Relaxed surfaces of MoSiAl (C2)

Miller indices refer to the conventional cell with roughly a = 4.7 Å, b = 8.2 Å, c = 6.6 Å, beta = 90.2°. A slab's termination, or an adsorbate's site, needn't be the most stable one. Unless it was free, the lattice is the bulk crystal's, which may come from another functional.

A (001) slab (6 Al, 6 Mo and 6 Si atoms), relaxed in r2SCAN with the first 6 atoms held:
18
Lattice="4.7189 0 0 -2.3595 4.1001 0 0 0 25.6022" pbc="T T F"
Al 2.359 1.314 11.723
Si 0 2.739 11.723
Mo 2.359 4.076 11.723
Mo 1.156 2.107 13.911
Si -1.177 3.43 13.879
Al 3.507 0.686 13.969
Al 3.583 0.742 7.294
Si -1.142 3.44 7.324
Mo 1.233 2.167 7.38
Al 1.203 0.725 9.466
Si 1.156 3.466 9.542
Mo -1.171 2.13 9.561
Al 1.189 0.69 16.088
Mo -1.192 2.104 16.093
Si 1.152 3.454 16.168
Mo 4.678 0.006 18.257
Si -0.051 2.726 18.281
Al 2.317 1.37 18.399

A (001) slab (6 Al, 6 Mo and 6 Si atoms), relaxed in r2SCAN:
18
Lattice="4.7189 0 0 -2.3595 4.1001 0 0 0 25.6618" pbc="T T F"
Al 1.159 0.731 7.235
Mo -1.193 2.101 7.407
Si 1.179 3.453 7.386
Al 2.342 1.272 9.527
Si -0.036 2.716 9.52
Mo 2.342 4.047 9.57
Mo 1.16 2.12 11.714
Si -1.168 3.43 11.698
Al 3.508 0.704 11.794
Al 1.165 0.704 13.868
Mo -1.207 2.12 13.948
Si 1.122 3.43 13.964
Al 2.331 1.272 16.135
Si -0.01 2.716 16.142
Mo 2.331 4.047 16.091
Mo 1.147 2.101 18.255
Si -1.225 3.453 18.275
Al 3.514 0.731 18.427

A (010) slab (9 Al, 9 Mo and 9 Si atoms), relaxed in r2SCAN with the first 9 atoms held:
27
Lattice="4.7189 0 0 -0.0461 6.5893 0 0 0 26.1704" pbc="T T F"
Mo 2.359 0 11.39
Si 3.542 2.156 12.036
Si 1.131 4.433 12.036
Si 0 0 12.727
Mo 1.156 2.188 13.36
Mo 3.517 4.401 13.36
Al 2.359 0 14.152
Al 3.507 2.246 14.78
Al 1.166 4.343 14.78
Mo 0 0 7.564
Si 1.104 2.118 8.079
Si 3.569 4.472 8.079
Si 2.359 0 8.648
Mo 3.514 2.168 9.203
Mo 1.159 4.422 9.203
Al 0 0 10.141
Al 1.148 2.267 10.69
Al 3.525 4.322 10.69
Mo 0 0 15.503
Si 1.21 2.154 16.098
Si 3.463 4.435 16.098
Si 2.359 0 16.851
Mo 3.559 2.195 17.413
Mo 1.113 4.395 17.413
Al 0 0 18.307
Al 1.287 2.194 18.728
Al 3.386 4.395 18.728

A (110) slab (18 Al, 18 Mo and 18 Si atoms), relaxed in r2SCAN with the first 20 atoms held:
54
Lattice="4.7305 0 0 -0.046 13.1788 0 0 0 26.8499" pbc="T T F"
Mo 3.58 4.389 11.38
Mo 3.557 10.979 11.38
Al 2.344 2.23 12.067
Si 4.705 6.573 12.079
Al 2.321 8.819 12.067
Si 4.682 13.162 12.079
Si 1.16 4.412 12.742
Si 1.137 11.002 12.742
Mo 0.025 2.163 13.41
Mo 0.002 8.753 13.41
Mo 2.31 6.565 13.457
Mo 2.287 13.154 13.457
Al 3.53 4.314 14.14
Al 3.507 10.904 14.14
Si 2.363 2.123 14.818
Al 4.646 6.556 14.835
Si 2.34 8.713 14.818
Al 4.623 13.146 14.835
Mo 1.203 4.364 15.47
Mo 1.18 10.954 15.47
Mo 1.06 11.401 7.645
Si 2.583 0.145 7.97
Al 0.16 2.325 8.145
Al 0.017 9.006 8.063
Si 2.172 6.476 8.316
Si 3.344 11.045 8.726
Si 3.505 4.419 8.818
Mo 0.085 13.068 9.24
Mo 2.448 2.19 9.309
Mo 4.621 6.623 9.301
Mo 2.33 8.773 9.299
Al 1.163 4.352 9.988
Al 1.153 10.878 10.201
Al 2.378 0.002 10.727
Si 0.02 2.152 10.742
Si 4.69 8.71 10.736
Al 2.263 6.586 10.812
Al 0.013 2.162 16.122
Al 4.642 8.807 16.14
Si 2.316 13.154 16.122
Si 2.31 6.556 16.179
Si 3.532 4.306 16.672
Si 3.447 11.009 16.791
Mo 2.44 2.154 17.501
Mo 2.308 8.713 17.537
Mo 4.529 6.384 17.631
Mo -0.026 13.146 17.568
Al 1.363 4.342 18.185
Al 0.906 10.836 18.215
Si -0.007 2.252 18.703
Si 4.608 8.59 18.671
Al 2.403 12.956 18.703
Al 2.16 6.652 19.142
Mo 3.734 4.566 19.208

A (13-1) slab (15 Al, 15 Mo and 15 Si atoms), relaxed in r2SCAN with the first 9 atoms held:
45
Lattice="8.078 0 0 3.9834 7.0816 0 0 0 24.2645" pbc="T T F"
Si 5.348 6.3 11.747
Al 8.078 1.613 11.795
Mo 6.713 3.957 11.771
Al 2.496 2.273 12.097
Si 9.156 4.561 12.135
Mo 7.802 6.93 12.076
Mo 10.973 6.403 12.45
Al 5.582 1.681 12.517
Si 4.27 4.101 12.462
Al 6.696 0.944 7.434
Si 3.955 5.608 7.448
Mo 5.35 3.274 7.545
Al 1.333 1.272 7.576
Si 7.807 3.814 7.695
Mo 6.428 5.966 7.727
Al 4.113 0.893 7.764
Mo 9.57 5.632 8.017
Si 2.93 3.377 8.054
Mo 8.084 0.057 9.574
Si 6.727 2.417 9.573
Al 5.328 4.806 9.686
Mo 9.209 2.951 9.777
Si 2.487 0.562 9.87
Al 7.848 5.378 9.893
Si 5.595 0.158 10.15
Mo 4.254 2.47 10.17
Al 2.81 4.855 10.28
Mo 1.358 0.846 14.047
Si 8.059 3.183 13.996
Al 6.696 5.581 14.045
Al 9.21 6.185 14.283
Si 3.835 1.367 14.361
Mo 2.444 3.713 14.378
Si 6.973 0.973 14.632
Mo 5.595 3.261 14.657
Al 4.148 5.625 14.678
Mo 8.033 4.817 16.171
Si 2.724 0.067 16.257
Al 9.359 2.437 16.396
Mo 5.301 0.516 16.458
Si 10.448 5.302 16.533
Al 3.965 2.804 16.632
Si 5.592 4.965 16.678
Mo 0.148 0.051 16.772
Al 6.819 2.566 17.047

A (11-1) slab (9 Al, 9 Mo and 9 Si atoms), relaxed in r2SCAN with the first 11 atoms held:
27
Lattice="4.7305 0 0 2.3307 7.7345 0 0 0 25.0953" pbc="T T F"
Al 2.316 0.728 10.836
Al 2.344 3.326 10.774
Al 3.53 6.192 11.432
Mo 4.756 3.98 11.949
Si 4.728 1.426 11.973
Mo 5.934 6.937 12.534
Mo 2.333 2.148 13.147
Si 2.363 4.691 13.166
Si 3.514 7.677 13.678
Al 4.669 2.869 14.321
Al 4.697 5.468 14.259
Al 4.846 1.721 7.349
Al 1.248 4.084 8.055
Mo 2.477 1.773 8.526
Si 4.56 7.026 8.598
Mo 3.603 4.82 9.108
Mo 4.676 0.012 9.639
Si 4.736 2.565 9.72
Si 5.899 5.563 10.193
Al 3.557 0.549 14.893
Si 2.31 3.564 15.358
Mo 2.358 6.096 15.461
Mo 1.241 1.348 16.043
Si 4.597 6.818 16.544
Mo 4.794 4.326 16.596
Si 3.638 2.127 16.891
Al 2.421 4.317 17.751

A (20-1) slab (15 Al, 15 Mo and 15 Si atoms), relaxed in r2SCAN:
45
Lattice="8.0982 0 0 -3.9466 7.0715 0 0 0 24.2884" pbc="T T F"
Si 6.434 1.856 7.43
Al -0.291 4.249 7.483
Mo 1.113 6.503 7.544
Al 1.3 2.08 7.658
Si 2.823 4.697 7.739
Mo 4.045 6.956 7.783
Si -1.513 6.438 7.933
Al 3.935 1.712 7.956
Mo 5.244 4.09 8.076
Mo -0.376 2.581 9.615
Si 1.068 4.967 9.592
Al 6.334 0.317 9.716
Si 1.318 0.686 9.915
Mo 2.746 3.077 9.853
Al 4.122 5.476 9.969
Mo 3.807 0.118 10.217
Al -1.464 4.874 10.178
Si 5.195 2.543 10.265
Si -0.371 1.029 11.814
Al 0.969 3.433 11.841
Mo 2.334 5.721 11.846
Al 2.73 1.563 12.144
Si 4.076 3.855 12.144
Mo -2.597 6.283 12.144
Al 5.222 0.936 12.447
Mo -1.543 3.243 12.442
Si -0.172 5.666 12.474
Si 2.385 4.192 14.024
Mo 0.944 1.799 14.071
Al 3.719 6.586 14.11
Al 5.469 4.685 14.319
Mo 4.045 2.314 14.435
Si -1.294 6.974 14.373
Al -0.114 4.103 14.573
Si 6.513 1.77 14.697
Mo 1.187 6.418 14.673
Mo 3.711 4.99 16.212
Al 2.273 2.687 16.332
Si 0.958 0.233 16.355
Si 5.422 3.171 16.55
Mo -1.3 5.339 16.505
Al 3.879 0.566 16.631
Mo -0.266 2.558 16.744
Al 6.548 0.234 16.805
Si 1.181 4.94 16.858

A (131) slab (15 Al, 15 Mo and 15 Si atoms), relaxed in r2SCAN with the first 15 atoms held:
45
Lattice="8.0982 0 0 4.0003 7.0797 0 0 0 24.2978" pbc="T T F"
Mo 8.086 0.007 10.313
Si 6.735 2.358 10.289
Al 5.34 4.735 10.337
Mo 9.653 5.615 11.737
Al 4.214 0.876 11.765
Si 2.917 3.305 11.771
Si 1.753 0.22 12.131
Mo 8.525 2.605 12.094
Al 7.177 5.015 12.154
Mo 5.336 3.149 12.537
Si 3.985 5.5 12.513
Al 6.688 0.797 12.56
Mo 2.903 1.677 13.961
Al 9.562 4.018 13.989
Si 8.265 6.447 13.994
Al 5.563 1.497 7.369
Si 4.328 4.014 7.512
Al 8.445 5.925 7.513
Mo 11.032 6.252 7.497
Si 2.989 1.288 7.724
Mo 9.9 3.611 7.736
Al 8.148 1.568 7.885
Mo 6.769 3.913 8.135
Si 5.314 6.241 8.144
Si 5.651 0.092 9.555
Mo 4.3 2.457 9.578
Al 2.879 4.776 9.668
Mo 7.131 6.57 9.807
Al 1.775 1.926 9.908
Si 8.5 4.2 9.913
Si 7.071 3.399 14.33
Al 8.497 1.136 14.389
Mo 5.793 5.82 14.369
Si 5.349 1.538 14.68
Al 4.028 3.935 14.74
Mo 10.688 6.293 14.704
Mo 8.281 4.724 16.149
Si 1.594 2.516 16.198
Al 2.866 0.097 16.324
Mo 7.013 1.998 16.491
Si 4.162 6.796 16.569
Al 5.726 4.434 16.747
Mo 4.091 2.372 16.846
Si 2.686 4.655 16.773
Al 9.42 7.011 17.053

A (201) slab (15 Al, 15 Mo and 15 Si atoms), relaxed in r2SCAN:
45
Lattice="8.125 0 0 3.9871 7.0795 0 0 0 24.2067" pbc="T T F"
Al 3.955 1.3 7.272
Al 7.994 3.387 7.503
Si 9.325 6.06 7.555
Mo 2.6 3.72 7.69
Si 6.674 5.875 7.658
Al 3.79 6.045 7.676
Mo 1.39 1.079 7.779
Si 5.134 3.537 7.905
Mo 6.465 1.271 8.051
Al 9.177 4.541 9.634
Mo 7.902 6.893 9.618
Si 2.469 2.078 9.711
Si 8.106 1.678 9.905
Mo 6.66 4.047 9.869
Al 5.296 6.452 9.869
Mo 3.605 4.37 10.051
Al 4.989 2.062 10.196
Si 10.432 6.837 10.161
Mo 9.248 2.954 11.772
Si 7.819 5.303 11.802
Al 2.502 0.623 11.862
Mo 8.098 0.046 12.103
Al 6.678 2.475 12.103
Si 5.322 4.796 12.103
Al 10.341 5.205 12.344
Mo 5.001 0.471 12.435
Si 3.654 2.869 12.404
Si 1.035 1.345 14.046
Al 7.867 3.744 14.01
Mo 6.535 6.082 14.156
Si 6.672 0.84 14.301
Mo 5.318 3.262 14.338
Al 3.891 5.631 14.338
Si 9.09 5.947 14.495
Al 3.652 1.312 14.573
Mo 2.229 3.577 14.588
Mo 7.832 2.07 16.156
Si 6.511 4.342 16.302
Mo 10.489 6.398 16.427
Si 3.718 4.147 16.549
Mo 7.595 6.639 16.517
Al 4.985 6.744 16.531
Al 5.238 1.776 16.703
Si 2.256 1.928 16.652
Al 9.039 4.271 16.934

A (111) slab (9 Al, 9 Mo and 9 Si atoms), relaxed in r2SCAN with the first 11 atoms held:
27
Lattice="4.7305 0 0 2.3538 7.7766 0 0 0 24.9658" pbc="T T F"
Si 4.74 1.105 10.745
Si 2.351 6.33 10.756
Al 1.176 3.325 11.32
Al 2.344 0.471 11.926
Mo 4.687 5.598 11.923
Mo 3.58 2.668 12.478
Mo 2.379 7.485 13.033
Al 2.293 4.866 13.091
Si 1.16 1.972 13.648
Si 4.705 4.158 14.221
Si 4.717 6.71 14.21
Si 2.232 0.171 7.517
Al 3.611 5.441 7.882
Al 4.824 2.665 8.414
Mo 4.616 0.007 8.479
Mo 5.968 4.864 9.094
Mo 2.415 1.856 9.548
Al 4.632 7 9.728
Si 3.538 4.11 10.156
Al 3.521 1.209 14.771
Al 2.317 6.103 15.249
Mo 2.306 3.459 15.419
Mo 1.216 0.461 15.913
Mo 4.661 5.32 16.505
Al 4.724 2.672 16.586
Si 5.921 7.579 16.917
Si 2.296 5.137 17.457

A (130) slab (15 Al, 15 Mo and 15 Si atoms), relaxed in r2SCAN with the first 18 atoms held:
45
Lattice="6.5895 0 0 0.0495 8.18 0 0 0 25.2658" pbc="T T F"
Mo 2.196 2.028 10.829
Al 2.271 4.788 10.872
Si 2.198 7.479 10.88
Si 4.458 5.469 12.044
Mo 4.443 8.151 12.02
Al 6.589 1.396 12.111
Al 4.351 2.718 12.071
Mo 6.606 4.109 12.086
Si 6.622 6.821 12.06
Al 2.238 0.705 13.237
Si 2.165 3.396 13.245
Mo 2.213 6.124 13.194
Si 4.425 1.386 14.41
Si 6.589 2.737 14.425
Mo 4.41 4.067 14.386
Al 4.368 6.815 14.436
Mo 6.573 0.025 14.451
Al 6.606 5.493 14.476
Al 4.261 2.599 7.322
Al 6.527 1.451 7.372
Mo 4.51 8.058 7.438
Mo 6.579 4.141 7.513
Si 4.466 5.424 7.459
Si 0.049 6.865 7.474
Al 2.25 0.656 8.447
Mo 2.217 6.097 8.452
Si 2.163 3.499 8.581
Mo 0.01 0.027 9.722
Si 4.432 1.33 9.662
Si 0.03 2.745 9.696
Mo 4.427 4.035 9.652
Al 4.377 6.792 9.746
Al 6.617 5.491 9.794
Mo 2.189 2.015 15.623
Al 2.256 4.808 15.575
Si 2.16 7.461 15.596
Mo 4.397 8.126 16.641
Mo 6.559 4.16 16.701
Si 4.436 5.54 16.735
Si 6.61 6.773 16.784
Al 6.546 1.432 16.904
Al 4.313 2.774 16.923
Si 2 3.557 17.832
Mo 2.228 6.114 17.82
Al 2.282 0.589 17.968

A (100) slab (30 Al, 30 Mo and 30 Si atoms), relaxed in r2SCAN:
90
Lattice="8.2001 0 0 0 13.1789 0 0 0 26.3771" pbc="T T F"
Al 2.676 0.047 7.308
Mo 0.06 13.164 7.433
Si 5.799 0.139 7.501
Al 7.331 2.239 8.34
Al 3.157 4.475 8.414
Mo 1.869 2.189 8.525
Si 4.597 2.303 8.502
Si 4.858 8.81 8.541
Al 7.626 8.939 8.548
Al 3.439 10.923 8.504
Si 0.743 11.033 8.474
Mo 6.181 11.056 8.525
Si 0.46 4.335 8.629
Mo 2.111 8.735 8.615
Mo 5.926 4.43 8.665
Mo 4.147 0.03 9.578
Mo 4.201 6.592 9.607
Al 6.96 6.615 9.578
Al 6.959 0.049 9.748
Si 1.517 6.586 9.655
Si 1.364 13.173 9.675
Si 0.581 2.187 10.753
Mo 6.011 2.24 10.827
Al 3.315 2.255 10.829
Si 0.78 8.748 10.82
Mo 6.15 8.792 10.839
Al 7.569 10.945 10.797
Mo 2.042 11.027 10.831
Si 4.842 11.069 10.833
Mo 1.922 4.422 10.856
Si 4.648 4.446 10.913
Al 7.403 4.397 10.885
Al 3.485 8.882 10.879
Mo 0.049 0.04 12.036
Al 2.816 0.024 12.028
Si 5.468 0.039 12.029
Mo 0.045 6.634 11.988
Al 2.829 6.611 11.997
Si 5.484 6.622 11.975
Si 4.708 2.195 13.149
Mo 1.937 2.23 13.174
Al 7.448 2.293 13.153
Al 3.348 4.379 13.224
Mo 6.037 4.442 13.203
Si 0.608 4.477 13.229
Mo 2.043 8.819 13.206
Si 4.829 8.778 13.18
Al 7.568 8.886 13.204
Al 3.468 10.965 13.173
Mo 6.143 11.032 13.171
Si 0.729 11.073 13.197
Si 1.368 6.632 14.348
Mo 4.149 6.632 14.341
Al 6.916 6.648 14.349
Mo 4.145 0.038 14.39
Si 1.384 0.05 14.402
Al 6.929 0.061 14.38
Si 0.548 2.226 15.464
Mo 6.022 2.25 15.521
Al 3.303 2.275 15.492
Al 7.415 4.417 15.548
Si 0.742 8.781 15.544
Mo 6.142 8.824 15.546
Al 7.585 10.968 15.498
Mo 2.05 11.059 15.538
Mo 1.911 4.432 15.55
Si 4.681 4.485 15.624
Al 3.469 8.905 15.58
Si 4.881 11.103 15.557
Al 2.859 6.623 16.629
Si 5.617 0.086 16.722
Si 5.464 6.677 16.702
Mo 0.101 0.08 16.77
Al 2.86 0.057 16.799
Mo 0.047 6.642 16.799
Mo 1.826 2.242 17.712
Si 4.56 2.337 17.748
Al 3.526 10.912 17.829
Si 0.758 11.041 17.836
Mo 6.211 11.116 17.762
Si 0.497 4.369 17.875
Mo 5.969 4.483 17.852
Mo 2.08 8.795 17.852
Si 4.843 8.818 17.903
Al 7.539 8.928 17.873
Al 7.257 2.197 17.963
Al 3.231 4.433 18.037
Si 1.699 6.533 18.876
Mo 4.16 6.687 18.944
Al 6.776 6.625 19.069

A (20-1) slab (12 Al, 12 Mo and 12 Si atoms), relaxed in r2SCAN:
36
Lattice="8.0982 0 0 -3.9466 7.0715 0 0 0 22.0621" pbc="T T F"
Si 6.408 1.882 7.48
Al -0.322 4.269 7.48
Al 1.237 2.107 7.63
Mo 1.015 6.575 7.725
Al 3.857 1.844 7.822
Si 2.77 4.71 7.758
Si -1.588 6.463 7.823
Mo 4.014 6.961 7.833
Mo 5.213 4.121 8.051
Mo -0.379 2.616 9.647
Si 1.029 4.866 9.636
Al 6.408 0.352 9.803
Si 1.287 0.66 9.9
Mo 2.721 3.064 9.863
Mo 3.863 0.108 10.036
Al 4.075 5.423 10.004
Al -1.504 4.923 10.146
Si 5.194 2.608 10.173
Si -0.308 1.083 11.889
Al 1.032 3.435 11.917
Mo 2.31 5.774 12.026
Al 2.696 1.478 12.058
Si 4.047 3.794 12.162
Mo -2.651 6.217 12.199
Al 5.229 1.044 12.259
Mo -1.531 3.293 12.415
Si -0.253 5.619 12.427
Mo 1.004 1.838 14.011
Mo 4.068 2.175 14.229
Si 2.417 4.111 14.239
Al 3.828 6.615 14.24
Mo 1.247 6.439 14.337
Si -1.238 7.063 14.304
Al 5.335 4.456 14.432
Si 6.565 1.79 14.582
Al -0.116 4.148 14.582

A (20-1) slab with H added as an adsorbate (12 Al, 1 H, 12 Mo and 12 Si atoms), relaxed in r2SCAN with the first 18 atoms held:
37
Lattice="8.0982 0 0 -3.9466 7.0715 0 0 0 22.0621" pbc="T T F"
Si 6.408 1.882 6.23
Al -0.322 4.269 6.23
Al 1.237 2.107 6.38
Si 2.77 4.71 6.508
Mo 1.015 6.575 6.475
Al 3.857 1.844 6.572
Si -1.588 6.463 6.573
Mo 4.014 6.961 6.583
Mo 5.213 4.121 6.801
Mo -0.379 2.616 8.397
Si 1.029 4.866 8.386
Al 6.408 0.352 8.553
Mo 2.721 3.064 8.613
Si 1.287 0.66 8.65
Mo 3.863 0.108 8.786
Al 4.075 5.423 8.754
Si 5.194 2.608 8.923
Al -1.504 4.923 8.896
Si -0.31 1.073 10.643
Al 1.023 3.445 10.672
Al 2.679 1.483 10.815
Mo 2.322 5.773 10.752
Si 4.055 3.806 10.915
Mo -2.65 6.22 10.945
Al 5.194 1.034 10.989
Mo -1.524 3.281 11.207
Si -0.253 5.632 11.164
Mo 0.947 1.84 12.783
Si 2.438 4.136 12.946
Mo 4.053 2.187 12.992
Al 3.838 6.558 12.999
Si 2.706 0.024 13.062
Mo 1.242 6.415 13.076
Si 6.466 1.625 13.2
Al 5.363 4.437 13.207
Al -0.086 4.175 13.353
H 0.495 2.731 14.305

A (20-1) slab with H added as an adsorbate (12 Al, 1 H, 12 Mo and 12 Si atoms), relaxed in r2SCAN with the first 18 atoms held:
37
Lattice="8.0982 0 0 -3.9466 7.0715 0 0 0 22.0621" pbc="T T F"
Si 6.408 1.882 6.23
Al -0.322 4.269 6.23
Al 1.237 2.107 6.38
Si 2.77 4.71 6.508
Mo 1.015 6.575 6.475
Al 3.857 1.844 6.572
Si -1.588 6.463 6.573
Mo 4.014 6.961 6.583
Mo 5.213 4.121 6.801
Mo -0.379 2.616 8.397
Si 1.029 4.866 8.386
Al 6.408 0.352 8.553
Mo 2.721 3.064 8.613
Si 1.287 0.66 8.65
Mo 3.863 0.108 8.786
Al 4.075 5.423 8.754
Si 5.194 2.608 8.923
Al -1.504 4.923 8.896
Si -0.344 1.083 10.624
Al 0.98 3.432 10.639
Mo 2.31 5.708 10.63
Al 2.689 1.498 10.798
Si 4.015 3.78 10.882
Mo -2.659 6.231 10.974
Al 5.231 0.966 11.085
Mo -1.574 3.296 11.189
Si -0.2 5.645 11.266
Mo 0.938 1.857 12.732
Si 2.349 4.158 12.827
Al 3.62 6.615 12.871
Si 2.655 0.047 13.009
Mo 4.026 2.192 12.993
Al 5.221 4.492 13.131
Si 6.497 1.842 13.402
Al -0.137 4.144 13.4
Mo 1.062 6.429 13.353
H 0.739 5.291 14.689

A (20-1) slab with N added as an adsorbate (12 Al, 12 Mo, 1 N and 12 Si atoms), relaxed in r2SCAN with the first 18 atoms held:
37
Lattice="8.0982 0 0 -3.9466 7.0715 0 0 0 22.0621" pbc="T T F"
Si 6.408 1.882 6.23
Al -0.322 4.269 6.23
Al 1.237 2.107 6.38
Si 2.77 4.71 6.508
Mo 1.015 6.575 6.475
Al 3.857 1.844 6.572
Si -1.588 6.463 6.573
Mo 4.014 6.961 6.583
Mo 5.213 4.121 6.801
Mo -0.379 2.616 8.397
Si 1.029 4.866 8.386
Al 6.408 0.352 8.553
Mo 2.721 3.064 8.613
Si 1.287 0.66 8.65
Mo 3.863 0.108 8.786
Al 4.075 5.423 8.754
Si 5.194 2.608 8.923
Al -1.504 4.923 8.896
Si -0.348 1.082 10.604
Mo 2.3 5.709 10.625
Al 0.986 3.424 10.662
Al 2.714 1.507 10.805
Si 4.02 3.806 10.909
Mo -2.594 6.262 10.928
Al 5.236 0.966 11.094
Mo -1.577 3.291 11.197
Si -0.176 5.658 11.224
Mo 0.938 1.77 12.74
Al 3.553 6.613 12.806
Si 2.34 4.123 12.912
Mo 4.029 2.231 12.998
Si 2.79 0.002 13.081
Al -0.108 4.078 13.336
Al 5.322 4.438 13.257
N -2.769 6.343 13.266
Mo 1.147 6.436 13.302
Si 6.475 1.776 13.429

A (20-1) slab with N added as an adsorbate (12 Al, 12 Mo, 1 N and 12 Si atoms), relaxed in r2SCAN with the first 18 atoms held:
37
Lattice="8.0982 0 0 -3.9466 7.0715 0 0 0 22.0621" pbc="T T F"
Si 6.408 1.882 6.23
Al -0.322 4.269 6.23
Al 1.237 2.107 6.38
Si 2.77 4.71 6.508
Mo 1.015 6.575 6.475
Al 3.857 1.844 6.572
Si -1.588 6.463 6.573
Mo 4.014 6.961 6.583
Mo 5.213 4.121 6.801
Mo -0.379 2.616 8.397
Si 1.029 4.866 8.386
Al 6.408 0.352 8.553
Mo 2.721 3.064 8.613
Si 1.287 0.66 8.65
Mo 3.863 0.108 8.786
Al 4.075 5.423 8.754
Si 5.194 2.608 8.923
Al -1.504 4.923 8.896
Si -0.317 1.085 10.63
Al 1.013 3.447 10.658
Al 2.68 1.476 10.794
Mo 2.317 5.779 10.76
Si 4.037 3.808 10.897
Mo -2.653 6.212 10.942
Al 5.213 1.032 11.001
Mo -1.542 3.285 11.208
Si -0.24 5.623 11.202
Mo 1.019 1.855 12.767
Si 2.375 4.104 12.932
Mo 4.051 2.136 13.021
Al 3.843 6.64 12.987
Si -1.338 7.017 13.021
Al 5.298 4.5 13.19
Mo 1.204 6.491 13.167
Si 6.769 1.947 13.398
Al -0.133 4.221 13.413
N 5.4 1.206 14.149

A (20-1) slab (12 Al, 12 Mo and 12 Si atoms), relaxed in HSE06+D4 with the first 18 atoms held:
36
Lattice="8.0982 0 0 -3.9466 7.0715 0 0 0 22.0621" pbc="T T F"
Si 6.408 1.882 6.23
Al -0.322 4.269 6.23
Al 1.237 2.107 6.38
Si 2.77 4.71 6.508
Mo 1.015 6.575 6.475
Al 3.857 1.844 6.572
Si -1.588 6.463 6.573
Mo 4.014 6.961 6.583
Mo 5.213 4.121 6.801
Mo -0.379 2.616 8.397
Si 1.029 4.866 8.386
Al 6.408 0.352 8.553
Mo 2.721 3.064 8.613
Si 1.287 0.66 8.65
Mo 3.863 0.108 8.786
Al 4.075 5.423 8.754
Si 5.194 2.608 8.923
Al -1.504 4.923 8.896
Si -0.311 1.085 10.598
Al 1.03 3.428 10.629
Al 2.697 1.494 10.776
Mo 2.29 5.778 10.759
Si 4.053 3.793 10.867
Mo -2.637 6.234 10.917
Al 5.221 1.048 10.98
Mo -1.522 3.279 11.126
Si -0.263 5.602 11.119
Mo 1.004 1.835 12.714
Mo 4.088 2.204 12.927
Si 2.425 4.098 12.939
Al 3.836 6.625 12.916
Si 2.746 0.032 12.979
Mo 1.271 6.404 12.999
Al 5.347 4.462 13.081
Al -0.091 4.131 13.25
Si 6.565 1.782 13.254

A (20-1) slab with H added as an adsorbate (12 Al, 1 H, 12 Mo and 12 Si atoms), relaxed in HSE06+D4 with the first 18 atoms held:
37
Lattice="8.0982 0 0 -3.9466 7.0715 0 0 0 22.0621" pbc="T T F"
Si 6.408 1.882 6.23
Al -0.322 4.269 6.23
Al 1.237 2.107 6.38
Si 2.77 4.71 6.508
Mo 1.015 6.575 6.475
Al 3.857 1.844 6.572
Si -1.588 6.463 6.573
Mo 4.014 6.961 6.583
Mo 5.213 4.121 6.801
Mo -0.379 2.616 8.397
Si 1.029 4.866 8.386
Al 6.408 0.352 8.553
Mo 2.721 3.064 8.613
Si 1.287 0.66 8.65
Mo 3.863 0.108 8.786
Al 4.075 5.423 8.754
Si 5.194 2.608 8.923
Al -1.504 4.923 8.896
Si -0.305 1.06 10.614
Al 1.027 3.433 10.63
Mo 2.306 5.777 10.741
Al 2.687 1.501 10.783
Si 4.068 3.807 10.871
Mo -2.629 6.226 10.91
Al 5.188 1.04 10.957
Si -0.259 5.612 11.108
Mo -1.504 3.272 11.152
Mo 0.944 1.83 12.719
Mo 4.079 2.206 12.945
Si 2.442 4.099 12.9
Al 3.859 6.556 12.929
Si 2.74 0.055 12.991
Mo 1.28 6.371 12.986
Si 6.479 1.618 13.134
Al 5.385 4.435 13.112
Al -0.07 4.159 13.275
H 0.492 2.718 14.231

A (20-1) slab with H added as an adsorbate (12 Al, 1 H, 12 Mo and 12 Si atoms), relaxed in HSE06+D4 with the first 18 atoms held:
37
Lattice="8.0982 0 0 -3.9466 7.0715 0 0 0 22.0621" pbc="T T F"
Si 6.408 1.882 6.23
Al -0.322 4.269 6.23
Al 1.237 2.107 6.38
Si 2.77 4.71 6.508
Mo 1.015 6.575 6.475
Al 3.857 1.844 6.572
Si -1.588 6.463 6.573
Mo 4.014 6.961 6.583
Mo 5.213 4.121 6.801
Mo -0.379 2.616 8.397
Si 1.029 4.866 8.386
Al 6.408 0.352 8.553
Mo 2.721 3.064 8.613
Si 1.287 0.66 8.65
Mo 3.863 0.108 8.786
Al 4.075 5.423 8.754
Si 5.194 2.608 8.923
Al -1.504 4.923 8.896
Si -0.302 1.06 10.608
Al 1.028 3.417 10.628
Al 2.706 1.509 10.762
Mo 2.284 5.777 10.767
Si 4.067 3.807 10.872
Mo -2.621 6.221 10.938
Al 5.225 1.043 10.956
Mo -1.518 3.268 11.11
Si -0.28 5.548 11.192
Mo 1.016 1.841 12.718
Si 2.782 0.098 12.923
Mo 4.102 2.201 12.894
Al 3.877 6.6 12.945
Si 2.435 4.093 12.953
Mo 1.316 6.423 12.967
Si 6.567 1.751 13.229
Al 5.384 4.406 13.16
Al -0.103 4.102 13.308
H -1.432 4.643 14.33

A (20-1) slab with N added as an adsorbate (12 Al, 12 Mo, 1 N and 12 Si atoms), relaxed in HSE06+D4 with the first 18 atoms held:
37
Lattice="8.0982 0 0 -3.9466 7.0715 0 0 0 22.0621" pbc="T T F"
Si 6.408 1.882 6.23
Al -0.322 4.269 6.23
Al 1.237 2.107 6.38
Si 2.77 4.71 6.508
Mo 1.015 6.575 6.475
Al 3.857 1.844 6.572
Si -1.588 6.463 6.573
Mo 4.014 6.961 6.583
Mo 5.213 4.121 6.801
Mo -0.379 2.616 8.397
Si 1.029 4.866 8.386
Al 6.408 0.352 8.553
Mo 2.721 3.064 8.613
Si 1.287 0.66 8.65
Mo 3.863 0.108 8.786
Al 4.075 5.423 8.754
Si 5.194 2.608 8.923
Al -1.504 4.923 8.896
Si -0.323 1.088 10.586
Al 1.025 3.41 10.624
Al 2.721 1.518 10.775
Mo 2.297 5.768 10.756
Si 4.065 3.796 10.877
Mo -2.575 6.278 10.906
Al 5.231 1.045 11.003
Mo -1.523 3.286 11.132
Si -0.236 5.601 11.063
Mo 0.976 1.781 12.717
Si 2.399 4.035 12.925
Al 3.704 6.687 12.873
Si 2.891 0.015 12.953
Mo 4.084 2.247 12.953
Mo 1.294 6.342 13.007
Al -0.054 4.062 13.218
Al 5.381 4.433 13.154
N -2.637 6.332 13.225
Si 6.501 1.78 13.32
